Relaxed structures from a DFT study of Cu(hfac)2 adsorbed on Al-terminated θ-CuAl2(001) precovered with 0.5 hfac per nm²

They can include metastable forms and reference structures, such as a clean host or a free molecule. Learned potentials proposed many of the starting structures, and made any amorphous part.

A slab (Al80C15Cu31F18H3O6), relaxed in rev-vdW-DF2 with the first 60 atoms held:
153
Lattice="13.5152 0 0 0 13.5152 0 0 0 25" pbc="T T F"
Al 2.275 0.068 6
Al 5.474 0.428 6
Al 13.447 2.275 6
Al 3.131 2.635 6
Al 7.681 2.771 6
Al 10.88 3.131 6
Al 5.338 4.978 6
Al 8.537 5.338 6
Al 13.087 5.474 6
Al 2.771 5.834 6
Al 10.744 7.681 6
Al 0.428 8.041 6
Al 4.978 8.177 6
Al 8.177 8.537 6
Al 2.635 10.384 6
Al 5.834 10.744 6
Al 10.384 10.88 6
Al 0.068 11.24 6
Al 8.041 13.087 6
Al 11.24 13.447 6
Cu 0 0 7.218
Cu 9.461 1.352 7.218
Cu 5.406 2.703 7.218
Cu 1.352 4.055 7.218
Cu 10.812 5.406 7.218
Cu 6.758 6.758 7.218
Cu 2.703 8.109 7.218
Cu 12.164 9.461 7.218
Cu 8.109 10.812 7.218
Cu 4.055 12.164 7.218
Al 3.987 0.924 8.435
Al 7.186 1.284 8.435
Al 11.736 1.419 8.435
Al 1.419 1.779 8.435
Al 9.393 3.627 8.435
Al 12.591 3.987 8.435
Al 3.627 4.122 8.435
Al 6.826 4.482 8.435
Al 1.284 6.33 8.435
Al 4.482 6.69 8.435
Al 9.033 6.826 8.435
Al 12.232 7.186 8.435
Al 6.69 9.033 8.435
Al 9.889 9.393 8.435
Al 0.924 9.529 8.435
Al 4.122 9.889 8.435
Al 12.096 11.736 8.435
Al 1.779 12.096 8.435
Al 6.33 12.232 8.435
Al 9.529 12.591 8.435
Cu 0 0 9.653
Cu 9.461 1.352 9.653
Cu 5.406 2.703 9.653
Cu 1.352 4.055 9.653
Cu 10.812 5.406 9.653
Cu 6.758 6.758 9.653
Cu 2.703 8.109 9.653
Cu 12.164 9.461 9.653
Cu 8.109 10.812 9.653
Cu 4.055 12.164 9.653
Al 10.926 3.121 10.747
Al 2.281 0.063 10.824
Al 5.488 0.415 10.753
Al 13.437 2.279 10.825
Al 3.099 2.602 10.804
Al 7.697 2.855 10.845
Al 5.322 5.004 10.781
Al 2.76 5.833 10.799
Al 10.745 7.701 10.789
Al 5.015 8.22 10.794
Al 8.226 8.522 10.802
Al 2.664 10.387 10.814
Al 5.866 10.75 10.832
Al 0.127 11.23 10.771
Al 8.021 13.058 10.825
Al 11.203 13.388 10.796
Al 13.101 5.49 10.94
Al 0.418 7.989 10.882
Al 10.384 10.851 10.889
Al 8.543 5.373 10.968
Cu 13.501 0.003 12.138
Cu 9.412 1.295 12.106
Cu 5.362 2.731 12.079
Cu 10.822 5.439 12.106
Cu 2.724 8.109 12.108
Cu 12.207 9.502 12.109
Cu 8.174 10.774 12.087
Cu 4.105 12.154 12.129
Cu 1.303 4.071 12.181
Cu 6.817 6.76 12.173
Al 7.047 1.253 12.955
Al 11.724 1.513 12.992
Al 1.008 9.621 13.042
Al 12.057 11.794 13.029
Al 4.007 0.905 13.101
Al 1.5 1.748 13.103
Al 9.548 3.501 13.105
Al 3.625 4.152 13.061
Al 4.523 6.689 13.065
Al 6.719 9.064 13.107
Al 4.221 9.865 13.084
Al 1.806 12.085 13.095
Al 6.385 12.207 13.195
Al 12.57 3.964 13.297
Al 6.523 4.54 13.256
Al 9.03 7.075 13.327
Al 12.038 7.339 13.25
Al 9.194 12.705 13.314
Al 1.726 6.23 13.354
Al 10.015 9.523 13.397
O 10.652 12.094 14.298
Cu 10.631 5.45 14.517
O 7.875 12.489 14.649
O 8.903 3.857 14.728
O 12.975 7.128 14.723
F 7.266 1.695 15.111
C 7.533 4.103 15.06
O 12.352 4.344 15.067
C 0.736 6.675 15.139
O 9.06 6.72 15.147
C 10.354 10.836 15.055
F 1.354 9.018 15.276
F 12.736 10.859 15.254
C 8.086 11.698 15.746
C 7.03 2.892 15.826
C 7.309 5.269 15.947
C 9.173 10.939 15.938
C 13.351 4.472 15.98
C 0.726 5.475 16.023
C 8.026 6.404 15.964
C 1.381 7.791 15.952
C 11.56 10.613 15.953
F 5.698 2.929 16.052
F 7.131 8.584 16.146
F 5.76 11.462 16.088
F 0.124 2.13 16.227
F 2.685 7.543 16.221
F 11.613 9.353 16.413
H 6.47 5.201 16.642
C 6.944 11.782 16.72
H 1.516 5.41 16.773
H 9.204 10.328 16.841
C 13.411 3.295 16.922
C 7.647 7.537 16.881
F 7.644 2.69 17.002
F 11.616 11.444 17.02
F 0.765 8.041 17.124
F 6.781 13.045 17.188
F 8.719 8.031 17.546
F 12.239 3.122 17.577
F 0.878 3.403 17.842
F 6.71 7.205 17.789
F 7.079 10.962 17.773

A slab (Al80C15Cu31F18H3O6, net moment 0.9 μB), relaxed in rev-vdW-DF2 with the first 60 atoms held:
153
Lattice="13.5152 0 0 0 13.5152 0 0 0 35" pbc="T T F"
Al 2.275 0.068 6
Al 5.474 0.428 6
Al 13.447 2.275 6
Al 3.131 2.635 6
Al 7.681 2.771 6
Al 10.88 3.131 6
Al 5.338 4.978 6
Al 8.537 5.338 6
Al 13.087 5.474 6
Al 2.771 5.834 6
Al 10.744 7.681 6
Al 0.428 8.041 6
Al 4.978 8.177 6
Al 8.177 8.537 6
Al 2.635 10.384 6
Al 5.834 10.744 6
Al 10.384 10.88 6
Al 0.068 11.24 6
Al 8.041 13.087 6
Al 11.24 13.447 6
Cu 0 0 7.218
Cu 9.461 1.352 7.218
Cu 5.406 2.703 7.218
Cu 1.352 4.055 7.218
Cu 10.812 5.406 7.218
Cu 6.758 6.758 7.218
Cu 2.703 8.109 7.218
Cu 12.164 9.461 7.218
Cu 8.109 10.812 7.218
Cu 4.055 12.164 7.218
Al 3.987 0.924 8.435
Al 7.186 1.284 8.435
Al 11.736 1.419 8.435
Al 1.419 1.779 8.435
Al 9.393 3.627 8.435
Al 12.591 3.987 8.435
Al 3.627 4.122 8.435
Al 6.826 4.482 8.435
Al 1.284 6.33 8.435
Al 4.482 6.69 8.435
Al 9.033 6.826 8.435
Al 12.232 7.186 8.435
Al 6.69 9.033 8.435
Al 9.889 9.393 8.435
Al 0.924 9.529 8.435
Al 4.122 9.889 8.435
Al 12.096 11.736 8.435
Al 1.779 12.096 8.435
Al 6.33 12.232 8.435
Al 9.529 12.591 8.435
Cu 0 0 9.653
Cu 9.461 1.352 9.653
Cu 5.406 2.703 9.653
Cu 1.352 4.055 9.653
Cu 10.812 5.406 9.653
Cu 6.758 6.758 9.653
Cu 2.703 8.109 9.653
Cu 12.164 9.461 9.653
Cu 8.109 10.812 9.653
Cu 4.055 12.164 9.653
Al 2.276 0.087 10.814
Al 5.488 0.419 10.809
Al 13.36 2.32 10.82
Al 3.122 2.63 10.808
Al 7.708 2.805 10.775
Al 5.345 4.977 10.849
Al 13.068 5.452 10.843
Al 0.396 8.003 10.773
Al 4.994 8.166 10.824
Al 8.224 8.516 10.777
Al 2.61 10.38 10.833
Al 5.835 10.713 10.817
Al 10.382 10.852 10.834
Al 0.073 11.231 10.825
Al 8.023 13.094 10.809
Al 11.216 13.394 10.752
Al 8.572 5.337 10.869
Al 2.762 5.831 10.857
Al 10.768 7.661 10.893
Al 10.8 3.167 10.972
Cu 10.846 5.403 12.027
Cu 13.501 0.044 12.131
Cu 9.434 1.373 12.118
Cu 5.411 2.702 12.121
Cu 2.696 8.103 12.139
Cu 8.108 10.823 12.133
Cu 4.044 12.137 12.125
Cu 1.32 4.073 12.152
Cu 6.793 6.705 12.15
Cu 12.151 9.43 12.168
Al 1.526 1.777 13.046
Al 7.046 4.32 13.04
Al 1.036 6.491 13.036
Al 3.99 0.908 13.104
Al 7.179 1.258 13.087
Al 11.674 1.383 13.054
Al 3.638 4.151 13.099
Al 4.475 6.628 13.1
Al 6.742 8.985 13.112
Al 9.832 9.321 13.078
Al 0.913 9.548 13.103
Al 4.243 9.831 13.063
Al 12.055 11.764 13.092
Al 1.743 12.045 13.081
Al 6.332 12.291 13.076
Al 9.57 12.616 13.088
Al 9.021 6.837 13.268
Al 12.749 4.332 13.447
Al 11.951 7.179 13.497
Al 9.543 4.103 13.826
O 12.089 2.707 14.232
O 9.604 5.824 14.731
C 11.095 3.528 15.029
C 10.984 6.149 15.114
C 11.815 4.865 15.209
F 10.412 1.447 15.969
H 12.501 4.883 16.071
C 10.823 2.723 16.276
F 10.158 8.049 16.298
C 10.918 6.921 16.413
F 12.168 7.315 16.787
F 9.829 3.295 16.999
F 11.896 2.585 17.093
F 10.398 6.217 17.453
F 7.414 5.144 17.93
F 5.706 4.12 18.825
H 9.407 4.674 19.108
C 6.717 4.978 19.079
F 6.177 6.174 19.406
F 11.711 4.535 19.74
C 8.974 4.372 20.055
C 7.593 4.453 20.24
F 11.568 2.449 20.382
C 11.317 3.73 20.753
C 9.809 3.883 21.066
O 6.921 4.15 21.27
F 12.07 4.01 21.827
O 9.485 3.489 22.224
Cu 7.669 3.416 22.908
O 5.847 3.153 23.505
F 3.491 1.722 23.805
C 5.515 2.654 24.621
O 8.416 2.8 24.585
F 3.392 3.718 24.69
C 3.985 2.51 24.783
C 7.74 2.354 25.558
C 6.351 2.24 25.661
F 3.639 1.965 25.97
F 9.565 1.043 26.339
H 5.916 1.826 26.565
C 8.618 1.908 26.75
F 9.233 2.982 27.292
F 7.899 1.308 27.724

A slab (Al80C5Cu30F6HO2), relaxed in rev-vdW-DF2 with the first 60 atoms held:
124
Lattice="13.5152 0 0 0 13.5152 0 0 0 25" pbc="T T F"
Al 2.275 0.068 6
Al 5.474 0.428 6
Al 13.447 2.275 6
Al 3.131 2.635 6
Al 7.681 2.771 6
Al 10.88 3.131 6
Al 5.338 4.978 6
Al 8.537 5.338 6
Al 13.087 5.474 6
Al 2.771 5.834 6
Al 10.744 7.681 6
Al 0.428 8.041 6
Al 4.978 8.177 6
Al 8.177 8.537 6
Al 2.635 10.384 6
Al 5.834 10.744 6
Al 10.384 10.88 6
Al 0.068 11.24 6
Al 8.041 13.087 6
Al 11.24 13.447 6
Cu 0 0 7.218
Cu 9.461 1.352 7.218
Cu 5.406 2.703 7.218
Cu 1.352 4.055 7.218
Cu 10.812 5.406 7.218
Cu 6.758 6.758 7.218
Cu 2.703 8.109 7.218
Cu 12.164 9.461 7.218
Cu 8.109 10.812 7.218
Cu 4.055 12.164 7.218
Al 3.987 0.924 8.435
Al 7.186 1.284 8.435
Al 11.736 1.419 8.435
Al 1.419 1.779 8.435
Al 9.393 3.627 8.435
Al 12.591 3.987 8.435
Al 3.627 4.122 8.435
Al 6.826 4.482 8.435
Al 1.284 6.33 8.435
Al 4.482 6.69 8.435
Al 9.033 6.826 8.435
Al 12.232 7.186 8.435
Al 6.69 9.033 8.435
Al 9.889 9.393 8.435
Al 0.924 9.529 8.435
Al 4.122 9.889 8.435
Al 12.096 11.736 8.435
Al 1.779 12.096 8.435
Al 6.33 12.232 8.435
Al 9.529 12.591 8.435
Cu 0 0 9.653
Cu 9.461 1.352 9.653
Cu 5.406 2.703 9.653
Cu 1.352 4.055 9.653
Cu 10.812 5.406 9.653
Cu 6.758 6.758 9.653
Cu 2.703 8.109 9.653
Cu 12.164 9.461 9.653
Cu 8.109 10.812 9.653
Cu 4.055 12.164 9.653
Al 2.269 0.053 10.838
Al 5.492 0.399 10.8
Al 13.431 2.283 10.812
Al 3.111 2.594 10.773
Al 7.696 2.796 10.81
Al 10.893 3.134 10.827
Al 5.298 4.985 10.767
Al 8.521 5.334 10.824
Al 13.118 5.524 10.809
Al 10.694 7.695 10.784
Al 4.954 8.18 10.841
Al 8.158 8.536 10.817
Al 2.607 10.384 10.794
Al 5.812 10.715 10.802
Al 10.401 10.901 10.802
Al 0.087 11.218 10.796
Al 8.034 13.089 10.816
Al 11.243 13.431 10.81
Al 2.761 5.85 10.858
Al 0.443 8.053 10.884
Cu 9.465 1.356 12.129
Cu 5.445 2.648 12.083
Cu 6.705 6.773 12.148
Cu 2.663 8.127 12.1
Cu 12.166 9.43 12.113
Cu 8.104 10.826 12.119
Cu 4.029 12.154 12.123
Cu 0.013 13.503 12.121
Cu 1.343 4.093 12.163
Cu 10.821 5.415 12.156
Al 3.707 4.042 13.005
Al 12.333 7.131 13.002
Al 9.854 9.351 13.044
Al 3.941 0.931 13.069
Al 7.183 1.199 13.071
Al 11.746 1.411 13.108
Al 1.46 1.768 13.082
Al 9.272 3.663 13.07
Al 12.566 3.888 13.07
Al 6.762 4.492 13.111
Al 9.015 6.88 13.087
Al 6.602 9.086 13.085
Al 4.09 9.882 13.104
Al 12.112 11.707 13.099
Al 1.721 11.919 13.057
Al 6.309 12.24 13.087
Al 9.627 12.564 13.065
Al 4.427 6.614 13.169
Al 1.633 6.21 13.38
Al 0.846 9.469 13.362
O 0.186 6.921 14.346
O 2.95 6.442 14.724
C 0.5 8.206 15.034
F 11.639 8.257 15.359
C 2.798 7.38 15.703
F 5.154 7.446 15.944
C 1.727 8.177 15.857
C 12.848 8.492 15.966
F 12.853 9.784 16.374
C 3.97 7.412 16.645
H 1.753 8.895 16.679
F 12.84 7.723 17.087
F 4.028 6.298 17.416
F 3.959 8.482 17.465
